Relaxed surfaces of LuOF (P4/nmm)

Miller indices refer to the conventional cell with roughly a = 3.8 Å, c = 5.2 Å. A slab's termination, or an adsorbate's site, needn't be the most stable one. Unless it was free, the lattice is the bulk crystal's, which may come from another functional.

A (101) slab (10 F, 10 Lu and 10 O atoms), relaxed in r2SCAN:
30
Lattice="3.7615 0 0 0 6.5418 0 0 0 29.0889" pbc="T T F"
O 2.821 6.038 7.619
F 0.94 2.63 7.673
Lu 0.94 0.34 8.323
Lu 2.821 4.006 8.527
F 2.821 1.643 9.249
O 0.94 4.895 9.173
F 0.94 0.529 10.676
O 2.821 3.86 10.706
Lu 0.94 4.753 11.358
Lu 2.821 1.84 11.581
O 0.94 2.739 12.224
F 2.821 6.041 12.251
O 2.821 1.685 13.783
F 0.94 4.931 13.768
Lu 0.94 2.589 14.421
Lu 2.821 6.222 14.668
O 0.94 0.584 15.306
F 2.821 3.88 15.321
F 0.94 2.77 16.837
O 2.821 6.072 16.865
Lu 0.94 0.429 17.508
Lu 2.821 4.058 17.731
F 2.821 1.741 18.413
O 0.94 4.951 18.383
F 0.94 0.627 19.839
O 2.821 3.916 19.916
Lu 0.94 4.805 20.562
Lu 2.821 1.929 20.766
F 2.821 6.181 21.416
O 0.94 2.773 21.47

A (001) slab (6 F, 6 Lu and 6 O atoms), relaxed in r2SCAN:
18
Lattice="3.7615 0 0 0 3.7615 0 0 0 31.2967" pbc="T T F"
F 2.821 0.94 7.862
Lu 0.94 0.94 9.13
O 0.94 2.821 10.091
O 2.821 0.94 10.433
Lu 2.821 2.821 11.402
F 0.94 2.821 12.821
F 2.821 0.94 13.094
Lu 0.94 0.94 14.522
O 0.94 2.821 15.564
O 2.821 0.94 15.733
Lu 2.821 2.821 16.775
F 0.94 2.821 18.203
F 2.821 0.94 18.476
Lu 0.94 0.94 19.895
O 0.94 2.821 20.864
O 2.821 0.94 21.206
Lu 2.821 2.821 22.167
F 0.94 2.821 23.435

A (201) slab (12 F, 12 Lu and 12 O atoms), relaxed in r2SCAN:
36
Lattice="3.7615 0 0 0 11.3462 0 0 0 25.8864" pbc="T T F"
F 0.94 1.225 7.61
Lu 2.821 2.75 8.268
O 0.94 3.796 8.347
O 2.821 9.732 8.479
Lu 0.94 10.715 8.925
F 2.821 0.906 9.47
F 0.94 6.63 9.458
Lu 2.821 8.078 9.946
O 2.821 3.444 10.23
O 0.94 9.126 10.334
Lu 0.94 4.537 10.431
F 0.94 0.322 11.119
F 2.821 5.94 11.171
Lu 2.821 1.785 11.741
O 0.94 2.884 12.017
O 2.821 8.527 12.059
Lu 0.94 9.616 12.458
F 2.821 11.067 12.88
F 0.94 5.39 13.007
Lu 2.821 6.841 13.428
O 0.94 7.93 13.828
O 2.821 2.227 13.869
Lu 0.94 3.326 14.145
F 0.94 10.517 14.716
F 2.821 4.788 14.767
Lu 2.821 0.574 15.456
O 2.821 7.332 15.552
O 0.94 1.667 15.657
Lu 0.94 8.379 15.941
F 0.94 4.205 16.417
F 2.821 9.827 16.429
Lu 2.821 5.742 16.962
O 0.94 6.725 17.407
O 2.821 1.314 17.54
Lu 0.94 2.361 17.618
F 2.821 3.886 18.276

A (103) slab (14 F, 14 Lu and 14 O atoms), relaxed in r2SCAN with the first 20 atoms held:
42
Lattice="3.7615 0 0 0 12.4896 0 0 0 28.9417" pbc="T T F"
Lu 0.94 11.016 11.858
Lu 2.821 4.956 12.247
F 0.94 0.891 12.456
O 2.821 7.136 12.456
O 0.94 5.437 13.262
F 2.821 11.682 13.262
Lu 0.94 7.617 13.47
Lu 2.821 1.557 13.859
O 2.821 3.738 14.068
F 0.94 9.982 14.068
O 0.94 2.038 14.874
F 2.821 8.283 14.874
Lu 0.94 4.219 15.082
Lu 2.821 10.648 15.471
O 2.821 0.339 15.68
F 0.94 6.584 15.68
F 2.821 4.884 16.486
O 0.94 11.129 16.486
Lu 0.94 0.82 16.694
Lu 2.821 7.249 17.083
F 0.94 11.503 7.81
Lu 2.821 12.028 9.003
O 2.821 1.669 9.262
F 0.94 7.686 9.543
O 0.94 12.382 10.181
Lu 0.94 1.991 10.315
Lu 2.821 8.391 10.652
O 2.821 10.523 10.663
F 0.94 4.297 10.851
F 2.821 2.616 11.734
O 0.94 8.9 11.758
F 0.94 3.16 17.208
O 2.821 9.366 17.183
F 2.821 1.479 18.091
O 0.94 7.743 18.279
Lu 0.94 9.874 18.289
Lu 2.821 3.785 18.626
O 2.821 5.884 18.761
F 2.821 10.579 19.399
O 0.94 4.107 19.68
Lu 0.94 6.238 19.938
F 2.821 6.763 21.131
